Relaxed structures from a DFT study of O at the Σ5 (210)[001] symmetric tilt grain boundary in bcc W

They can include metastable forms and reference structures, such as a clean host or a free molecule. Learned potentials proposed many of the starting structures, and made any amorphous part.

A slab (OW146), relaxed in r2SCAN with the first 21 atoms held:
147
Lattice="12.676 0 0 0 7.0861 0 0 0 38.6" pbc="T T F"
W 5.509 6.376 17.733
W 2.324 6.441 17.822
W 8.72 6.402 17.778
W 11.882 6.481 17.849
W 0.792 4.147 18.247
W 3.969 4.187 18.225
W 7.107 4.219 18.223
W 10.26 4.182 18.231
W 5.672 1.766 18.973
W 8.247 1.747 19.135
W 3.168 1.678 19.284
W 10.762 1.746 19.426
W 0.662 1.762 19.589
W 5.533 4.149 20.318
W 2.357 4.187 20.337
W 8.745 4.184 20.334
W 11.898 4.22 20.34
W 4.002 6.439 20.74
W 7.122 6.482 20.714
W 0.82 6.38 20.831
W 10.286 6.406 20.784
O 8.736 2.143 6.066
W 2.331 4.91 6.504
W 11.893 4.878 6.494
W 10.327 2.891 7.029
W 7.131 2.761 7.121
W 0.759 2.88 7.1
W 3.899 2.907 7.131
W 8.694 0.74 7.735
W 2.373 0.765 7.736
W 5.528 0.811 7.761
W 11.856 0.774 7.766
W 0.775 5.679 8.386
W 3.933 5.693 8.388
W 7.101 5.743 8.442
W 10.285 5.68 8.367
W 5.519 3.596 9.113
W 8.694 3.57 9.111
W 2.357 3.555 9.155
W 11.875 3.561 9.177
W 0.771 1.407 9.832
W 3.951 1.43 9.825
W 7.109 1.434 9.832
W 10.269 1.43 9.811
W 5.536 6.389 10.519
W 8.688 6.384 10.509
W 2.365 6.384 10.551
W 11.85 6.385 10.558
W 0.768 4.274 11.27
W 3.95 4.27 11.25
W 7.109 4.266 11.254
W 10.275 4.27 11.253
W 5.523 2.143 11.949
W 8.699 2.138 11.944
W 2.348 2.141 11.967
W 11.867 2.139 11.974
W 7.114 0.013 12.643
W 0.766 0.02 12.687
W 3.932 0.017 12.656
W 10.286 0.018 12.664
W 2.351 4.988 13.399
W 5.526 4.992 13.372
W 8.699 4.99 13.377
W 11.864 4.986 13.402
W 3.938 2.86 14.046
W 7.112 2.86 14.031
W 0.768 2.861 14.087
W 10.279 2.86 14.065
W 2.343 0.717 14.8
W 5.523 0.714 14.759
W 8.704 0.714 14.774
W 11.865 0.72 14.816
W 3.937 5.701 15.517
W 7.111 5.697 15.503
W 10.282 5.71 15.536
W 0.768 5.719 15.569
W 5.538 3.552 16.15
W 2.371 3.561 16.178
W 8.676 3.562 16.161
W 11.855 3.562 16.184
W 3.958 1.412 16.801
W 7.112 1.4 16.758
W 10.23 1.431 16.883
W 0.78 1.455 16.978
W 5.547 1.457 21.583
W 8.775 1.431 21.678
W 2.374 1.414 21.764
W 11.896 1.402 21.804
W 0.793 3.55 22.413
W 3.957 3.564 22.391
W 7.148 3.56 22.375
W 10.33 3.562 22.403
W 2.392 5.702 23.046
W 5.56 5.719 22.993
W 8.724 5.71 23.025
W 11.895 5.697 23.059
W 7.14 0.72 23.747
W 0.807 0.715 23.808
W 3.986 0.716 23.764
W 10.302 0.714 23.786
W 2.392 2.86 24.519
W 5.56 2.859 24.475
W 8.726 2.859 24.493
W 11.895 2.863 24.534
W 0.806 4.988 25.187
W 3.978 4.987 25.173
W 7.14 4.981 25.154
W 10.308 4.989 25.183
W 2.397 0.017 25.908
W 5.563 0.019 25.876
W 8.717 0.018 25.89
W 11.894 0.016 25.918
W 0.807 2.145 26.627
W 3.98 2.136 26.605
W 7.141 2.14 26.594
W 10.305 2.136 26.611
W 2.388 4.271 27.313
W 5.557 4.269 27.294
W 8.725 4.27 27.3
W 11.9 4.27 27.319
W 0.806 6.384 28.035
W 3.966 6.383 28.03
W 7.14 6.38 27.98
W 10.32 6.384 28.038
W 2.385 1.43 28.742
W 5.556 1.406 28.736
W 8.727 1.407 28.74
W 11.903 1.43 28.747
W 7.142 3.54 29.397
W 10.311 3.549 29.419
W 3.974 3.55 29.415
W 0.805 3.594 29.458
W 2.375 5.714 30.173
W 5.562 5.681 30.166
W 8.722 5.681 30.168
W 11.91 5.713 30.177
W 7.143 0.741 30.817
W 0.804 0.82 30.814
W 3.945 0.767 30.845
W 10.34 0.766 30.852
W 2.448 2.904 31.448
W 5.579 2.869 31.482
W 8.706 2.87 31.486
W 11.839 2.904 31.451
W 7.14 4.798 32.106
W 4.056 4.937 32.058
W 10.231 4.937 32.061

A slab (OW146), relaxed in r2SCAN with the first 21 atoms held:
147
Lattice="12.676 0 0 0 7.0861 0 0 0 38.6" pbc="T T F"
W 5.509 6.376 17.733
W 2.324 6.441 17.822
W 8.72 6.402 17.778
W 11.882 6.481 17.849
W 0.792 4.147 18.247
W 3.969 4.187 18.225
W 7.107 4.219 18.223
W 10.26 4.182 18.231
W 5.672 1.766 18.973
W 8.247 1.747 19.135
W 3.168 1.678 19.284
W 10.762 1.746 19.426
W 0.662 1.762 19.589
W 5.533 4.149 20.318
W 2.357 4.187 20.337
W 8.745 4.184 20.334
W 11.898 4.22 20.34
W 4.002 6.439 20.74
W 7.122 6.482 20.714
W 0.82 6.38 20.831
W 10.286 6.406 20.784
W 2.315 4.889 6.497
W 11.897 4.89 6.499
W 0.768 2.866 7.104
W 3.87 2.884 7.123
W 10.344 2.884 7.125
W 7.11 2.754 7.166
W 2.369 0.749 7.742
W 5.526 0.806 7.74
W 8.691 0.805 7.743
W 11.845 0.751 7.747
W 0.768 5.676 8.385
W 3.94 5.685 8.372
W 10.276 5.684 8.376
W 7.108 5.755 8.456
W 5.527 3.579 9.097
W 8.689 3.577 9.101
W 2.353 3.546 9.158
W 11.86 3.548 9.161
W 0.768 1.401 9.836
W 3.947 1.423 9.825
W 7.109 1.433 9.846
W 10.268 1.423 9.831
W 5.531 6.385 10.514
W 8.686 6.385 10.517
W 2.364 6.38 10.55
W 11.849 6.381 10.556
W 3.946 4.268 11.245
W 0.768 4.273 11.271
W 7.109 4.263 11.25
W 10.269 4.268 11.254
W 5.521 2.14 11.943
W 8.697 2.141 11.949
W 2.347 2.137 11.965
W 11.865 2.139 11.97
W 7.112 0.011 12.647
W 0.765 0.019 12.688
W 3.929 0.014 12.655
W 10.286 0.017 12.669
W 2.348 4.984 13.394
W 5.522 4.989 13.37
W 8.697 4.989 13.38
W 11.864 4.985 13.402
W 3.935 2.859 14.046
W 7.109 2.859 14.031
W 0.768 2.859 14.087
W 10.279 2.86 14.067
W 2.342 0.714 14.797
W 5.521 0.712 14.758
W 8.703 0.715 14.775
W 11.864 0.719 14.816
W 3.937 5.699 15.516
W 7.11 5.696 15.503
W 10.28 5.709 15.537
W 0.767 5.718 15.569
W 5.536 3.55 16.149
W 2.37 3.56 16.175
W 8.675 3.562 16.161
W 11.854 3.561 16.184
W 3.955 1.412 16.801
W 7.11 1.4 16.758
W 10.23 1.431 16.883
W 0.779 1.456 16.979
W 5.546 1.458 21.583
W 8.776 1.432 21.677
W 2.373 1.415 21.765
W 11.897 1.403 21.805
W 0.793 3.551 22.415
W 3.956 3.565 22.391
W 7.147 3.561 22.374
W 10.33 3.563 22.404
W 2.389 5.703 23.047
W 5.56 5.72 22.992
W 8.725 5.711 23.024
W 11.895 5.698 23.06
W 7.14 0.721 23.746
W 0.806 0.718 23.811
W 3.983 0.718 23.765
W 10.303 0.715 23.786
W 2.389 2.862 24.522
W 5.558 2.86 24.474
W 8.727 2.86 24.491
W 11.895 2.864 24.537
W 0.805 4.991 25.192
W 3.975 4.989 25.172
W 7.139 4.982 25.15
W 10.309 4.992 25.185
W 2.395 0.019 25.912
W 5.561 0.019 25.868
W 8.72 0.02 25.886
W 11.895 0.019 25.922
W 3.975 2.141 26.607
W 7.139 2.145 26.594
W 10.307 2.139 26.611
W 0.804 2.15 26.634
W 2.383 4.274 27.322
W 5.554 4.273 27.288
W 8.728 4.272 27.295
W 11.9 4.274 27.328
W 0.803 6.387 28.044
W 3.958 6.387 28.018
W 7.144 6.384 27.965
W 10.32 6.387 28.04
W 2.385 1.431 28.749
W 5.555 1.404 28.718
W 8.723 1.409 28.736
W 11.903 1.435 28.754
W 7.149 3.545 29.402
W 10.304 3.549 29.426
W 3.965 3.557 29.424
W 0.803 3.599 29.482
W 5.571 5.682 30.117
W 2.357 5.714 30.194
W 8.732 5.688 30.153
W 11.901 5.714 30.189
W 3.936 0.726 30.829
W 7.17 0.694 30.816
W 0.79 0.823 30.82
W 10.333 0.783 30.86
W 5.593 2.799 31.395
W 2.473 2.909 31.454
W 8.688 2.852 31.476
W 11.823 2.901 31.462
W 4.196 4.949 32.144
W 10.165 4.94 32.067
W 7.048 4.903 32.194
O 5.625 5.267 33.429

A slab (OW146), relaxed in r2SCAN with the first 21 atoms held:
147
Lattice="12.676 0 0 0 7.0861 0 0 0 38.6" pbc="T T F"
W 5.509 6.376 17.733
W 2.324 6.441 17.822
W 8.72 6.402 17.778
W 11.882 6.481 17.849
W 0.792 4.147 18.247
W 3.969 4.187 18.225
W 7.107 4.219 18.223
W 10.26 4.182 18.231
W 5.672 1.766 18.973
W 8.247 1.747 19.135
W 3.168 1.678 19.284
W 10.762 1.746 19.426
W 0.662 1.762 19.589
W 5.533 4.149 20.318
W 2.357 4.187 20.337
W 8.745 4.184 20.334
W 11.898 4.22 20.34
W 4.002 6.439 20.74
W 7.122 6.482 20.714
W 0.82 6.38 20.831
W 10.286 6.406 20.784
O 3.617 3.88 5.388
W 2.336 4.834 6.414
W 12.005 5.002 6.51
W 3.928 2.822 7.025
W 10.332 2.889 7.124
W 7.111 2.726 7.155
W 0.762 2.859 7.165
W 2.36 0.73 7.724
W 11.801 0.748 7.735
W 5.525 0.779 7.744
W 8.693 0.803 7.738
W 0.752 5.713 8.429
W 3.915 5.682 8.401
W 10.28 5.696 8.39
W 7.114 5.744 8.457
W 5.515 3.568 9.075
W 8.689 3.575 9.09
W 2.352 3.55 9.151
W 11.859 3.559 9.154
W 0.775 1.411 9.847
W 3.947 1.424 9.819
W 7.107 1.429 9.842
W 10.27 1.431 9.83
W 5.533 6.381 10.515
W 8.688 6.385 10.519
W 2.366 6.384 10.556
W 11.857 6.38 10.551
W 3.945 4.263 11.242
W 0.773 4.272 11.276
W 7.109 4.261 11.251
W 10.269 4.269 11.257
W 5.522 2.14 11.939
W 8.696 2.142 11.947
W 2.35 2.137 11.964
W 11.865 2.139 11.966
W 7.11 0.011 12.646
W 0.764 0.018 12.694
W 3.93 0.013 12.653
W 10.281 0.019 12.67
W 2.35 4.984 13.395
W 5.522 4.987 13.368
W 8.696 4.988 13.379
W 11.863 4.986 13.399
W 3.938 2.858 14.046
W 7.11 2.857 14.031
W 0.769 2.859 14.088
W 10.279 2.86 14.069
W 2.343 0.715 14.797
W 5.523 0.712 14.757
W 8.703 0.714 14.774
W 11.865 0.72 14.816
W 3.938 5.699 15.516
W 7.11 5.694 15.502
W 10.28 5.709 15.539
W 0.767 5.718 15.572
W 5.536 3.55 16.15
W 2.369 3.56 16.175
W 8.675 3.56 16.161
W 11.854 3.562 16.184
W 3.954 1.411 16.802
W 7.11 1.398 16.759
W 10.229 1.43 16.883
W 0.778 1.457 16.979
W 5.547 1.457 21.583
W 8.775 1.432 21.678
W 2.373 1.415 21.764
W 11.896 1.403 21.804
W 0.793 3.551 22.413
W 3.957 3.564 22.391
W 7.148 3.561 22.375
W 10.329 3.563 22.403
W 2.391 5.703 23.046
W 5.56 5.719 22.993
W 8.724 5.71 23.025
W 11.895 5.698 23.059
W 7.14 0.721 23.748
W 0.807 0.717 23.808
W 3.986 0.718 23.765
W 10.302 0.715 23.786
W 2.392 2.862 24.519
W 5.559 2.861 24.475
W 8.725 2.86 24.493
W 11.895 2.864 24.534
W 0.806 4.99 25.188
W 3.978 4.989 25.173
W 7.14 4.983 25.154
W 10.308 4.991 25.183
W 2.397 0.019 25.909
W 5.563 0.021 25.876
W 8.717 0.02 25.89
W 11.894 0.018 25.918
W 0.806 2.147 26.627
W 3.979 2.138 26.605
W 7.141 2.143 26.594
W 10.305 2.138 26.611
W 2.387 4.273 27.313
W 5.557 4.271 27.294
W 8.725 4.273 27.3
W 11.9 4.273 27.32
W 0.806 6.387 28.035
W 3.965 6.386 28.03
W 7.14 6.383 27.98
W 10.319 6.386 28.038
W 2.384 1.433 28.742
W 5.556 1.409 28.737
W 8.726 1.41 28.741
W 11.903 1.433 28.747
W 7.142 3.543 29.397
W 3.974 3.553 29.416
W 10.311 3.553 29.42
W 0.805 3.597 29.459
W 2.375 5.717 30.174
W 5.562 5.684 30.166
W 8.722 5.684 30.168
W 11.91 5.717 30.177
W 7.143 0.744 30.817
W 0.804 0.823 30.815
W 3.944 0.77 30.846
W 10.34 0.77 30.853
W 2.448 2.907 31.449
W 5.578 2.873 31.483
W 8.705 2.874 31.486
W 11.838 2.907 31.451
W 7.14 4.801 32.107
W 4.056 4.941 32.058
W 10.23 4.941 32.061
